Relaxed crystal structures

Ca2GeO4 (Pbam), relaxed in r2SCAN+rVV10:
{"group": "Pbam", "cell": {"a": 5.659, "b": 9.283, "c": 3.114}, "sites": [["Ca", "4g", 0.0764, 0.3194, 0], ["Ge", "2b", 0, 0, 0.5], ["O", "4g", 0.2146, 0.0513, 0], ["O", "4h", 0.1235, 0.8181, 0.5]]}
